Relaxed point defects in SnOSr3 (R-3m)

Each is one defect in a periodic cell, named by the atoms that it adds and removes. Nearby atoms may have rearranged, and its site needn't be the most stable one. Unless it was free, the lattice is the bulk crystal's, which may come from another functional.

One interstitial Sr atom (O12Sn12Sr37, charge +1, atomic moments summing to 0.3 μB), loosely relaxed in r2SCAN+rVV10:
61
Lattice="-7.256 -4.1893 8.9796 0 8.3785 8.9796 -7.256 4.1893 -8.9796" pbc="T T T"
Sr -9.208 3.216 -6.108
Sr -7.332 6.386 -5.95
Sr -5.602 2.951 -5.712
Sn -7.3 4.222 -2.965
O -3.653 2.13 -1.397
O -7.274 8.429 -1.381
O -10.946 1.777 -1.144
Sr -3.657 0.02 0.024
Sr -9.112 3.104 0.025
Sr -1.881 3.149 0.037
Sr -5.47 3.161 0.045
Sr -7.287 6.301 0.022
Sn -7.053 0.045 0.093
Sn -3.67 6.322 0.056
Sr -11.858 0.58 0.878
O -7.303 4.174 1.424
Sr -5.462 -1.089 3.011
Sr -9.229 -1.027 2.977
Sr -7.272 2.157 3.026
Sr -12.768 5.17 2.97
Sr -9.045 5.195 2.977
Sr -5.523 5.174 3.013
Sr -1.787 5.21 2.998
Sr -10.903 8.437 2.991
Sn -7.28 8.383 3.012
Sn -3.666 2.13 3.072
Sr -3.676 8.34 3.155
Sn -10.852 2.197 3.323
O -3.632 -2.028 4.533
O -7.284 4.201 4.516
O -0.036 4.221 4.507
O -3.687 10.442 4.493
Sn -10.975 6.218 5.7
Sr -8.969 9.651 5.753
Sr -3.638 0.083 5.861
Sr -10.92 -0.022 6.031
Sn -7.271 0.025 5.963
Sr -12.786 3.224 6.043
Sr -5.533 3.207 6.02
Sr -1.792 3.239 6.007
Sr -7.242 6.222 5.998
Sn -3.653 6.288 5.951
Sr -9.063 3.244 6.051
Sr -5.366 9.387 6.152
O -7.274 4.206 7.628
Sr -9.976 7.835 8.148
Sr -5.559 -0.791 8.802
Sn -0.261 8.37 8.929
Sr -7.286 2.113 9.003
Sn -3.645 2.097 8.965
Sr -12.72 5.305 8.999
Sr -5.438 5.264 8.985
Sr -1.849 5.252 8.981
Sr -9.015 5.016 9.2
O -10.891 6.633 10.178
O -7.301 0.018 10.374
O -3.668 6.285 10.421
Sn -7.297 4.204 12.036
Sr -7.296 2.073 14.98
Sr -9.112 5.32 14.992
Sr -5.347 5.251 15.031

O in place of one Sn atom (O13Sn11Sr36, charge +2), loosely relaxed in r2SCAN+rVV10:
60
Lattice="-7.256 -4.1893 8.9796 0 8.3785 8.9796 -7.256 4.1893 -8.9796" pbc="T T T"
Sr -9.009 3.164 -5.919
Sr -5.484 3.162 -5.913
Sr -7.248 6.214 -5.926
O -7.252 4.179 -4.765
O -10.867 2.104 -4.455
O -3.639 2.106 -4.458
O -7.255 8.349 -4.451
O -10.859 2.118 -1.395
O -3.647 2.116 -1.396
O -7.258 8.369 -1.393
Sn -7.258 0.1 -0.067
Sn -10.798 6.238 -0.061
Sn -3.712 6.239 -0.069
Sr -10.932 -0.003 0.039
Sr -3.567 -0.003 0.042
Sr -9.163 3.102 0.206
Sr -5.338 3.097 0.209
Sr -7.256 6.423 0.233
O -7.252 4.198 1.428
Sr -9.14 -1.089 2.961
Sr -5.347 -1.074 2.972
Sr -12.766 5.172 2.967
Sr -1.74 5.166 2.969
Sr -10.858 8.473 2.961
Sr -3.638 8.467 2.961
Sn -10.895 2.089 3.101
Sr -7.245 2.144 3.051
Sn -3.621 2.088 3.1
Sr -9.024 5.213 3.053
Sr -5.48 5.209 3.058
Sn -7.258 8.378 3.098
O -7.258 4.185 4.515
Sr -10.737 -0.075 6.017
Sr -3.79 -0.073 6.017
Sn -7.257 -0.014 5.958
Sr -9.02 3.171 6.015
Sr -5.502 3.172 6.016
Sr -12.694 3.31 6.032
Sr -1.823 3.315 6.03
Sr -7.265 6.222 6.009
Sn -10.891 6.293 5.959
Sn -3.612 6.294 5.963
Sr -9.215 9.339 6.023
Sr -5.298 9.346 6.017
O -7.263 4.192 7.57
Sr -9.023 -1.095 9.008
Sr -5.481 -1.082 9.001
Sr -7.255 2.098 8.976
Sr -5.441 5.246 8.963
Sr -12.719 5.305 9.011
Sr -9.082 5.253 8.96
Sr -1.805 5.3 9.007
O -7.255 0.033 10.371
O -10.859 6.274 10.373
O -3.663 6.271 10.369
Sn -7.259 4.183 11.95
Sr -7.275 2.067 14.943
Sr -9.109 5.238 14.965
Sr -5.416 5.256 14.969
Sn -7.251 4.192 17.886

O in place of one Sn atom (O13Sn11Sr36, charge +1, atomic moments summing to 0.2 μB), loosely relaxed in r2SCAN+rVV10:
60
Lattice="-7.256 -4.1893 8.9796 0 8.3785 8.9796 -7.256 4.1893 -8.9796" pbc="T T T"
Sr -7.252 6.232 -5.969
Sr -9.024 3.159 -5.946
Sr -5.473 3.158 -5.946
O -7.25 4.19 -4.909
O -10.865 2.104 -4.446
O -3.643 2.098 -4.448
O -7.255 8.343 -4.444
O -10.862 2.12 -1.389
O -3.645 2.114 -1.386
O -7.255 8.364 -1.387
Sr -10.922 0.013 0.045
Sn -7.255 0.052 -0.016
Sn -10.84 6.26 -0.021
Sn -3.673 6.261 -0.024
Sr -3.583 0.008 0.052
Sr -9.115 3.126 0.142
Sr -5.392 3.123 0.143
Sr -7.255 6.371 0.176
O -7.255 4.197 1.458
Sr -9.144 -1.081 2.981
Sr -5.35 -1.066 2.985
Sr -7.244 2.144 3.038
Sr -12.758 5.168 2.98
Sr -1.746 5.167 2.981
Sr -10.849 8.468 2.975
Sr -3.644 8.467 2.96
Sn -10.891 2.088 3.092
Sn -3.63 2.088 3.096
Sr -9.025 5.204 3.053
Sr -5.478 5.198 3.053
Sn -7.259 8.374 3.094
O -7.259 4.181 4.524
Sr -10.781 -0.076 6.022
Sr -3.746 -0.069 6.022
Sn -7.252 -0.011 5.961
Sr -9.026 3.175 6.026
Sr -5.502 3.166 6.02
Sr -12.714 3.261 6.031
Sr -1.805 3.269 6.03
Sr -7.269 6.22 6.009
Sn -10.895 6.29 5.969
Sn -3.613 6.295 5.973
Sr -9.195 9.369 6.029
Sr -5.322 9.373 6.03
O -7.257 4.193 7.572
Sr -9.034 -1.062 8.994
Sr -5.472 -1.063 8.997
Sr -7.258 2.122 9.011
Sr -9.079 5.249 8.96
Sr -12.703 5.283 9.006
Sr -5.436 5.255 8.959
Sr -1.807 5.285 9.007
O -7.254 0.041 10.374
O -10.85 6.275 10.371
O -3.662 6.269 10.375
Sn -7.259 4.179 11.999
Sr -7.269 2.055 14.958
Sr -9.107 5.249 14.985
Sr -5.408 5.253 14.986
Sn -7.254 4.187 17.859

O in place of one Sr atom (O13Sn12Sr35, charge -2), loosely relaxed in r2SCAN+rVV10:
60
Lattice="-7.256 -4.1893 8.9796 0 8.3785 8.9796 -7.256 4.1893 -8.9796" pbc="T T T"
Sr -9.07 3.128 -6.06
Sr -5.318 3.072 -5.933
O -10.818 2.103 -4.501
Sn -7.259 4.232 -3.104
O -10.855 2.108 -1.433
O -7.228 8.496 -1.418
O -3.671 2.149 -1.343
Sr -7.412 6.333 -0.168
Sr -5.595 3.177 -0.109
Sn -0.017 0.046 0.036
Sr -10.943 0.052 0.034
Sn -7.272 0.051 0.011
Sn -3.721 6.336 -0.038
Sr -9.182 3.172 0.09
Sr -5.491 9.43 0.076
Sr -2.019 3.316 0.649
O -7.304 4.261 1.377
Sr -14.23 2.274 2.925
Sr -12.852 5.319 2.897
Sr -5.431 5.254 2.941
Sr -9.08 -1.055 3.012
Sr -5.373 -1.116 3
Sn -10.781 2.114 3.044
Sr -7.282 2.229 2.98
O -2.014 2.762 2.976
Sr -8.992 5.279 2.976
Sr -3.343 8.307 3.045
Sn -7.215 8.399 3.035
Sr -10.769 8.47 2.952
Sn -3.96 1.927 3.069
O -10.795 -2.086 4.544
O -14.209 4.212 4.524
O -7.254 4.251 4.492
Sr -1.859 3.415 5.285
Sn -7.212 0.083 5.892
Sr -3.547 -0.032 6.012
Sr -12.713 3.235 6.047
Sr -9.028 3.239 5.995
Sr -7.21 6.256 5.976
Sn -10.835 6.362 5.973
Sn -3.68 6.355 6.004
Sr -9.069 9.49 6.002
Sr -5.317 9.457 5.972
Sr -10.791 -0.032 6.116
Sr -5.543 3.181 6.1
O -7.307 4.231 7.598
Sr -5.555 -0.966 8.762
Sr -1.882 5.236 8.819
Sn -3.659 2.133 8.949
Sr -9.123 5.345 8.94
Sr -3.692 8.382 8.948
Sr -5.488 5.218 9.033
Sr -7.497 2.145 9.147
O -7.064 0.02 10.249
O -10.86 6.318 10.423
O -3.623 6.285 10.367
Sn -7.166 4.327 12.027
Sr -7.284 2.036 14.849
Sr -5.316 5.242 14.928
Sr -9.038 5.427 15.157

O in place of one Sr atom (O13Sn12Sr35, charge -4), relaxed in r2SCAN+rVV10:
60
Lattice="-7.256 -4.1893 8.9796 0 8.3785 8.9796 -7.256 4.1893 -8.9796" pbc="T T T"
Sr -7.346 6.408 -6.061
Sr -9.039 3.015 -6.02
Sr -5.354 3.016 -6.007
Sn -7.256 4.114 -3.062
O -10.887 2.088 -1.428
O -3.622 2.105 -1.389
O -7.293 8.24 -1.346
Sn -3.825 6.299 -0.322
Sr -5.534 3.173 -0.1
Sn -7.275 0.051 0.002
Sr -9.112 3.184 0.031
Sn -10.81 6.26 0.043
Sr -3.673 0.003 0.061
Sr -10.958 0.16 0.123
Sr -1.883 3.203 0.081
Sr -7.151 6.338 0.197
O -7.289 4.1 1.368
Sr -12.647 5.044 2.932
O -2.322 6.183 2.881
Sr -3.453 8.328 2.86
Sr -10.804 8.39 2.938
Sr -9.068 -1.073 2.965
Sr -5.304 -1.089 3.028
Sn -10.831 2.053 3.046
Sr -7.09 2.222 3.003
Sr -4.374 5.112 3.042
Sn -7.149 8.375 3.045
Sn -3.597 1.889 3.069
Sr -8.792 5.162 3.053
O -14.386 4 4.471
O -10.803 10.394 4.499
O -7.233 4.044 4.606
Sn -7.268 -0.051 5.91
Sr -3.566 -0.148 5.943
Sr -10.91 -0.049 5.948
Sr -7.114 6.133 5.907
Sn -10.786 6.299 5.872
Sr -1.664 3.054 6.048
Sr -12.758 3.263 6
Sr -9.087 9.388 6.049
Sr -5.33 9.393 5.966
Sr -8.966 3.088 6.128
Sr -5.586 3.043 6.27
Sn -3.815 6.296 6.289
O -7.308 4.267 7.63
Sr -5.547 -0.869 8.765
Sr -1.803 5.3 8.825
Sr -12.763 5.386 8.759
Sr -9.108 5.456 8.797
Sn -7.272 -4.139 8.998
Sr -5.529 5.147 9.105
Sr -8.081 2.115 9.994
O -7.147 -0.101 10.329
O -10.893 6.338 10.316
O -3.577 6.262 10.41
Sn -7.102 4.532 12.051
O -10.83 6.255 13.461
Sr -8.201 1.929 13.736
Sr -5.374 5.069 14.955
Sr -9.082 5.318 15.061

O in place of one Sr atom (O13Sn12Sr35, charge -3, atomic moments summing to 0.5 μB), relaxed in r2SCAN+rVV10:
60
Lattice="-7.256 -4.1893 8.9796 0 8.3785 8.9796 -7.256 4.1893 -8.9796" pbc="T T T"
Sr -7.351 6.409 -6.059
Sr -9.047 3.011 -6.019
Sr -5.359 3.026 -6.002
Sn -7.245 4.133 -3.057
O -10.881 2.087 -1.43
O -3.624 2.105 -1.393
O -7.294 8.227 -1.338
Sn -3.82 6.285 -0.308
Sr -5.529 3.165 -0.078
Sn -7.265 0.043 0.012
Sr -9.112 3.173 0.041
Sn -10.828 6.255 0.042
Sr -3.662 0 0.06
Sr -10.965 0.15 0.109
Sr -1.873 3.191 0.073
Sr -7.157 6.329 0.205
O -7.298 4.091 1.375
Sr -12.644 5.041 2.93
O -2.303 6.219 2.874
Sr -3.467 8.338 2.865
Sr -10.786 8.386 2.94
Sr -9.1 -1.067 2.956
Sr -5.301 -1.073 3.027
Sn -10.851 2.051 3.041
Sr -7.094 2.217 3.007
Sr -4.349 5.128 3.041
Sn -7.158 8.365 3.041
Sn -3.606 1.904 3.067
Sr -8.791 5.167 3.057
O -14.386 4.004 4.471
O -10.808 10.391 4.499
O -7.244 4.039 4.606
Sr -3.56 -0.151 5.946
Sr -10.914 -0.059 5.938
Sn -7.247 -0.051 5.901
Sr -7.115 6.131 5.899
Sn -10.79 6.292 5.884
Sr -12.758 3.281 6.005
Sr -9.084 9.378 6.042
Sr -5.331 9.399 5.964
Sr -8.962 3.09 6.118
Sr -1.658 3.053 6.056
Sr -5.58 3.048 6.261
Sn -3.806 6.303 6.283
O -7.312 4.266 7.625
Sr -5.547 -0.869 8.764
Sr -1.804 5.297 8.831
Sr -12.775 5.39 8.765
Sr -9.115 5.458 8.788
Sn -7.272 -4.138 8.995
Sr -5.525 5.146 9.09
Sr -8.072 2.12 9.983
O -7.148 -0.1 10.328
O -10.897 6.337 10.317
O -3.58 6.258 10.41
Sn -7.103 4.529 12.045
O -10.83 6.253 13.463
Sr -8.196 1.938 13.747
Sr -5.369 5.073 14.968
Sr -9.082 5.308 15.062

Sn in place of one O atom (O11Sn13Sr36, charge -2), relaxed in r2SCAN+rVV10:
60
Lattice="-7.256 -4.1893 8.9796 0 8.3785 8.9796 -7.256 4.1893 -8.9796" pbc="T T T"
Sr -9.089 3.118 -6.002
Sr -5.41 3.121 -6.006
Sr -7.249 6.309 -6.005
Sn -7.254 4.198 -3.103
O -11.021 2.017 -1.51
O -3.485 2.013 -1.509
O -7.254 8.547 -1.505
Sr -9.257 3.076 -0.182
Sr -5.233 3.056 -0.155
Sr -7.248 6.568 -0.051
Sn -7.25 4.183 1.479
Sr -9.129 -1.095 2.932
Sr -5.371 -1.091 2.93
Sr -12.752 5.176 2.943
Sr -1.747 5.175 2.943
Sr -10.861 8.449 2.924
Sr -3.639 8.453 2.925
Sn -10.953 2.043 3.062
Sn -3.552 2.042 3.059
Sn -7.252 8.454 3.072
Sr -7.268 1.95 3.3
Sr -9.21 5.275 3.297
Sr -5.285 5.293 3.283
O -7.276 4.162 4.782
Sr -10.857 -0.062 5.917
Sr -3.672 -0.06 5.912
Sr -9.133 9.434 5.937
Sr -5.384 9.434 5.944
Sn -7.254 -0.066 6.02
Sr -12.748 3.177 5.957
Sr -1.774 3.177 5.96
Sn -10.936 6.332 6.014
Sn -3.576 6.326 6.013
Sr -9.036 3.164 6.134
Sr -5.495 3.165 6.116
Sr -7.264 6.226 6.091
O -7.254 4.192 7.676
Sr -9.015 -1.067 8.932
Sr -5.485 -1.068 8.934
Sr -12.684 5.322 8.917
Sr -1.819 5.317 8.919
Sn -7.253 8.318 8.949
Sr -10.906 8.371 8.949
Sr -3.59 8.363 8.943
Sn -7.253 -4.182 8.974
Sn -10.824 2.136 8.969
Sr -7.25 2.111 9.029
Sn -3.687 2.137 8.957
Sr -9.056 5.243 9.005
Sr -5.446 5.242 8.997
O -7.252 -0.017 10.373
O -10.889 6.294 10.371
O -3.617 6.29 10.37
Sn -7.251 4.171 11.988
O -7.255 -0.002 13.431
O -10.87 6.275 13.422
O -3.639 6.275 13.421
Sr -7.26 2.059 14.898
Sr -9.094 5.245 14.92
Sr -5.42 5.244 14.923

Sn in place of one O atom (O11Sn13Sr36, charge -1, atomic moments summing to 0.6 μB), loosely relaxed in r2SCAN+rVV10:
60
Lattice="-7.256 -4.1893 8.9796 0 8.3785 8.9796 -7.256 4.1893 -8.9796" pbc="T T T"
Sr -9.091 3.11 -5.988
Sr -5.406 3.114 -5.984
Sr -7.246 6.315 -5.982
Sn -7.249 4.202 -3.033
O -11.015 2.024 -1.498
O -3.494 2.022 -1.495
O -7.254 8.542 -1.495
Sr -9.283 3.06 -0.158
Sr -5.215 3.045 -0.133
Sr -7.243 6.589 -0.051
Sn -7.251 4.175 1.524
Sr -9.13 -1.109 2.929
Sr -5.371 -1.107 2.927
Sr -12.758 5.174 2.934
Sr -1.737 5.18 2.935
Sr -10.866 8.457 2.917
Sr -3.631 8.458 2.918
Sn -10.95 2.048 3.064
Sn -3.558 2.042 3.063
Sn -7.258 8.455 3.073
Sr -7.261 1.89 3.293
Sr -9.241 5.304 3.292
Sr -5.249 5.309 3.291
O -7.271 4.167 4.666
Sr -10.866 -0.059 5.917
Sr -3.672 -0.056 5.913
Sr -9.134 9.435 5.941
Sr -5.389 9.444 5.949
Sn -7.255 -0.064 6.018
Sr -12.753 3.169 5.955
Sr -1.767 3.169 5.962
Sn -10.932 6.326 6.011
Sn -3.575 6.323 6.012
Sr -9.029 3.166 6.101
Sr -5.497 3.162 6.09
Sr -7.265 6.227 6.062
O -7.256 4.193 7.63
Sr -9.008 -1.068 8.933
Sr -5.492 -1.068 8.937
Sr -12.685 5.33 8.924
Sr -1.817 5.323 8.931
Sn -7.251 -4.184 8.974
Sn -10.819 2.137 8.962
Sr -7.251 2.111 9.016
Sn -3.688 2.139 8.952
Sr -9.059 5.241 8.989
Sr -5.446 5.242 8.98
Sn -7.252 8.312 8.952
Sr -10.913 8.371 8.954
Sr -3.58 8.364 8.951
O -7.252 -0.018 10.379
O -10.893 6.296 10.375
O -3.616 6.293 10.373
Sn -7.257 4.177 11.985
O -7.254 0.005 13.435
O -10.87 6.272 13.429
O -3.638 6.274 13.427
Sr -7.263 2.065 14.902
Sr -9.098 5.243 14.928
Sr -5.419 5.246 14.928

Sn in place of one Sr atom (O12Sn13Sr35, charge -2), loosely relaxed in r2SCAN+rVV10:
60
Lattice="-7.256 -4.1893 8.9796 0 8.3785 8.9796 -7.256 4.1893 -8.9796" pbc="T T T"
Sr -9.049 3.104 -6.002
Sr -5.332 3.059 -6.009
Sr -7.365 6.542 -5.999
O -10.839 2.108 -4.502
Sn -7.24 4.159 -3.047
O -10.855 2.071 -1.447
O -3.623 2.134 -1.373
O -7.297 8.398 -1.416
Sr -5.509 3.18 -0.052
Sr -10.867 0.035 0.029
Sn -7.237 0.016 -0.008
Sn -0.009 0.013 0.002
Sr -3.583 0.073 0.047
Sr -9.12 3.165 0.005
Sr -7.273 6.329 -0.01
Sr -1.938 3.375 0.204
O -7.324 4.192 1.37
Sr -12.771 5.161 2.916
Sr -5.668 5.341 2.922
Sr -9.092 -1.144 2.964
Sr -5.36 -1.054 3.021
Sn -10.828 2.037 2.994
Sr -7.288 2.172 2.973
Sr -9.076 5.182 3.011
Sr -3.432 8.172 2.964
Sr -10.846 8.449 2.955
Sn -7.269 8.406 3.008
Sn -3.756 2.096 3.084
Sn -2.645 4.919 3.538
O -7.287 4.193 4.497
O -14.049 4.024 4.568
Sn -7.231 0.008 5.943
Sn -10.843 6.325 5.928
Sr -5.334 9.425 5.95
Sr -10.853 -0.083 5.983
Sr -3.627 -0.078 6.001
Sr -12.561 3.127 6.023
Sr -8.953 3.118 6.037
Sr -1.612 3.071 5.988
Sr -5.498 3.175 6.041
Sr -7.305 6.215 6.004
Sr -9.091 9.458 5.997
Sn -3.743 6.294 6.097
O -7.268 4.202 7.607
Sr -5.506 -1.066 8.848
Sn -10.947 2.16 8.789
Sr -12.719 5.286 8.892
Sr -9.127 5.285 8.909
Sr -1.814 5.302 8.922
Sn -3.611 2.116 8.955
Sr -5.472 5.269 9.016
Sr -7.41 2.168 9.258
O -7.093 -0.051 10.256
O -10.871 6.288 10.358
O -3.611 6.343 10.402
Sn -7.174 4.324 12.013
O -10.823 6.24 13.474
Sr -7.433 1.877 14.63
Sr -5.355 5.162 14.94
Sr -9.059 5.332 15.06

Sn in place of one Sr atom (O12Sn13Sr35, charge -4), loosely relaxed in r2SCAN+rVV10:
60
Lattice="-7.256 -4.1893 8.9796 0 8.3785 8.9796 -7.256 4.1893 -8.9796" pbc="T T T"
Sr -9.119 3.056 -6.002
Sr -5.372 3.194 -5.984
Sr -7.359 6.423 -6.032
O -3.623 2.155 -4.409
Sn -7.284 4.164 -3.066
O -7.347 8.394 -1.45
O -10.759 1.989 -1.439
O -3.633 2.156 -1.318
Sn -3.893 6.257 -0.281
Sr -12.65 2.857 -0.076
Sn -7.251 0.01 0.043
Sr -9.075 3.128 0.032
Sr -5.508 3.23 -0.048
Sn -10.835 6.243 -0.03
Sr -7.275 6.342 0.04
Sn -7.275 12.514 -0.007
Sr -3.632 0.073 0.119
Sr -1.941 3.46 0.353
O -7.268 4.176 1.407
Sr -12.992 5.2 2.875
Sr -10.854 8.363 2.939
Sr -9.108 -1.121 3.023
Sn -10.83 2.051 3.019
Sr -7.164 2.164 2.977
Sr -8.911 5.195 3.01
Sr -5.032 5.178 3.037
Sn -7.293 8.375 3.049
Sr -5.377 -1.143 3.072
Sn -3.716 1.933 3.09
Sr -3.879 8.522 3.127
O -14.379 4.041 4.53
O -7.194 4.169 4.52
O -10.838 10.42 4.51
Sn -7.238 -0.011 5.94
Sr -1.773 3.19 5.853
Sn -10.838 6.246 5.936
Sr -9.069 9.438 5.948
Sr -3.623 -0.106 6.021
Sr -10.881 -0.026 6.035
Sr -12.719 3.2 5.982
Sr -8.991 3.155 5.986
Sr -5.467 3.179 6.044
Sr -7.248 6.185 6.04
Sr -5.382 9.489 6.105
Sn -3.796 6.357 6.222
O -7.264 4.121 7.611
Sr -7.048 1.908 8.864
Sr -12.791 5.321 8.864
Sr -1.887 5.265 8.886
Sr -10.697 8.254 8.94
Sr -5.523 5.268 9.068
Sr -9.129 4.909 9.165
O -6.947 -0.293 10.201
O -3.636 6.249 10.425
O -10.914 6.262 10.415
Sn -9.195 2.181 11.143
Sn -7.114 4.359 12.146
Sr -7.631 1.975 14.598
Sr -5.321 5.088 14.968
Sr -9.094 5.381 15.136

Sn in place of one Sr atom (O12Sn13Sr35, charge -1, atomic moments summing to 0.5 μB), loosely relaxed in r2SCAN+rVV10:
60
Lattice="-7.256 -4.1893 8.9796 0 8.3785 8.9796 -7.256 4.1893 -8.9796" pbc="T T T"
Sr -9.053 3.088 -6.017
Sr -5.338 3.068 -5.992
Sr -7.276 6.473 -6.025
O -10.836 2.112 -4.51
Sn -7.244 4.171 -3.039
O -10.832 2.075 -1.45
O -3.621 2.128 -1.388
O -7.277 8.394 -1.412
Sn -3.69 6.307 -0.078
Sr -10.896 0.034 0.022
Sn -7.226 0.011 -0.007
Sr -3.582 0.054 0.013
Sr -9.09 3.14 0.009
Sr -5.496 3.164 -0.032
Sr -7.319 6.316 -0.013
Sr -1.861 3.275 0.144
O -7.316 4.197 1.397
Sr -12.846 5.184 2.944
Sr -9.097 -1.097 2.976
Sr -5.356 -1.059 3.004
Sn -10.855 2.053 3.016
Sr -7.296 2.169 2.984
Sr -9.11 5.163 3.012
Sr -5.677 5.318 2.96
Sr -3.453 8.283 2.962
Sr -10.841 8.437 2.959
Sn -7.27 8.389 3.027
Sn -3.715 2.146 3.063
Sn -2.527 4.992 3.276
O -7.306 4.181 4.512
O -14.189 4.027 4.589
Sn -7.233 0.02 5.941
Sr -1.655 3.133 5.945
Sn -10.865 6.312 5.946
Sr -10.874 -0.081 5.975
Sr -3.6 -0.071 5.997
Sr -12.632 3.124 6.037
Sr -8.988 3.129 6.049
Sr -7.303 6.205 6.01
Sn -3.691 6.266 6.01
Sr -5.346 9.442 5.957
Sr -9.084 9.454 5.991
Sr -5.513 3.157 6.053
O -7.28 4.189 7.611
Sr -5.452 -1.042 8.856
Sr -9.091 5.306 8.946
Sr -1.807 5.269 8.937
Sn -7.264 -4.179 8.97
Sn -3.639 2.112 8.963
Sr -5.464 5.233 9.007
Sr -12.725 5.27 8.956
Sr -7.413 2.148 9.248
O -7.077 -0.078 10.255
O -10.869 6.294 10.374
O -3.615 6.326 10.381
Sn -7.184 4.321 12.022
O -10.829 6.25 13.475
Sr -7.379 1.946 14.726
Sr -5.358 5.218 14.952
Sr -9.051 5.334 15.034

Sn in place of one Sr atom (O12Sn13Sr35, charge -3, atomic moments summing to 0.4 μB), loosely relaxed in r2SCAN+rVV10:
60
Lattice="-7.256 -4.1893 8.9796 0 8.3785 8.9796 -7.256 4.1893 -8.9796" pbc="T T T"
Sr -9.119 3.061 -6.004
Sr -5.382 3.196 -5.98
Sr -7.344 6.431 -6.026
O -3.633 2.165 -4.41
Sn -7.273 4.171 -3.043
O -10.765 1.988 -1.454
O -7.33 8.397 -1.441
O -3.634 2.151 -1.321
Sn -3.799 6.307 -0.209
Sr -12.634 2.874 -0.075
Sn -7.258 -0.003 0.042
Sr -9.059 3.132 0.015
Sr -5.492 3.206 -0.022
Sn -10.844 6.252 -0.024
Sr -7.271 6.332 0.031
Sn -7.273 12.524 -0.011
Sr -3.627 0.054 0.099
Sr -1.905 3.399 0.305
O -7.256 4.179 1.406
Sr -12.976 5.188 2.876
Sr -10.854 8.366 2.947
Sr -9.124 -1.088 3.021
Sr -5.391 -1.144 3.049
Sn -10.828 2.056 3.026
Sr -7.179 2.164 2.981
Sr -8.927 5.187 3
Sn -7.285 8.376 3.038
Sn -3.716 1.937 3.078
Sr -5.093 5.184 3.056
Sr -3.864 8.531 3.118
O -14.367 4.05 4.541
O -7.194 4.172 4.513
O -10.857 10.409 4.497
Sn -7.233 -0.024 5.945
Sr -1.77 3.193 5.856
Sn -10.848 6.261 5.934
Sr -3.637 -0.112 6.006
Sr -10.888 -0.027 6.042
Sr -12.717 3.203 5.997
Sr -8.985 3.157 5.982
Sr -5.469 3.175 6.044
Sr -7.237 6.186 6.024
Sr -9.077 9.421 5.954
Sr -5.386 9.488 6.105
Sn -3.779 6.355 6.211
O -7.266 4.127 7.61
Sr -7.086 1.91 8.88
Sr -12.785 5.34 8.881
Sr -1.882 5.262 8.894
Sr -10.717 8.28 8.948
Sr -5.502 5.262 9.039
Sr -9.12 5.001 9.108
O -6.937 -0.294 10.201
O -3.641 6.247 10.428
O -10.912 6.276 10.412
Sn -9.205 2.051 11.231
Sn -7.209 4.327 12.083
Sr -7.593 1.97 14.65
Sr -5.339 5.105 14.957
Sr -9.11 5.37 15.126

Sr in place of one O atom (O11Sn12Sr37, charge +2), loosely relaxed in r2SCAN+rVV10:
60
Lattice="-7.256 -4.1893 8.9796 0 8.3785 8.9796 -7.256 4.1893 -8.9796" pbc="T T T"
Sr -9.079 3.12 -5.983
Sr -5.385 3.124 -6.006
Sr -7.276 6.38 -6.005
O -10.86 2.094 -4.455
Sn -7.27 4.244 -3.087
O -10.845 2.129 -1.369
O -3.626 2.175 -1.441
O -7.269 8.463 -1.408
Sr -5.422 3.578 -0.436
Sr -9.037 3.206 -0.007
Sr -1.842 3.181 0.047
Sr -7.352 6.467 0.049
Sr -10.859 0.069 0.079
Sn -7.262 0.063 0.113
Sr -3.655 0.102 0.059
O -7.115 4.307 1.304
Sr -6.149 2.296 2.27
Sr -9.042 5.214 2.924
Sr -5.424 5.438 2.907
Sr -5.354 -1.172 3.041
Sn -11.249 2.191 2.984
Sr -1.746 5.226 2.998
Sr -12.777 5.254 2.988
Sr -10.811 8.442 2.983
Sr -3.683 8.426 2.991
Sn -3.271 2.091 3.132
Sn -7.252 8.391 3.052
Sr -8.435 1.579 3.752
O -3.616 10.438 4.483
Sr -10.822 -0.078 5.893
Sr -3.598 -0.04 6.018
Sr -12.823 3.18 5.993
Sr -5.5 3.158 6.033
Sr -1.783 3.246 6.012
Sn -3.671 6.337 5.976
Sn -10.865 6.366 5.986
Sr -9.117 9.502 6.031
Sr -5.376 9.477 6.007
Sn -7.218 -0.089 6.092
Sr -7.24 6.348 6.079
Sr -9.243 3.408 6.313
O -7.261 4.258 7.542
Sr -12.678 5.316 8.943
Sn -7.248 -4.161 8.99
Sr -5.458 -1.02 8.997
Sr -7.246 2.118 8.995
Sn -3.636 2.124 8.982
Sn -10.874 2.202 8.986
Sr -9.034 5.296 9.035
Sr -5.392 5.251 8.984
Sr -1.81 5.382 8.95
O -7.275 0.067 10.384
O -10.864 6.284 10.4
O -3.624 6.321 10.408
Sr -9.047 6.966 11.928
Sn -7.234 4.152 12.005
O -7.266 0.07 13.491
Sr -7.236 2.079 14.973
Sr -9.127 5.236 15.044
Sr -5.352 5.252 15.037
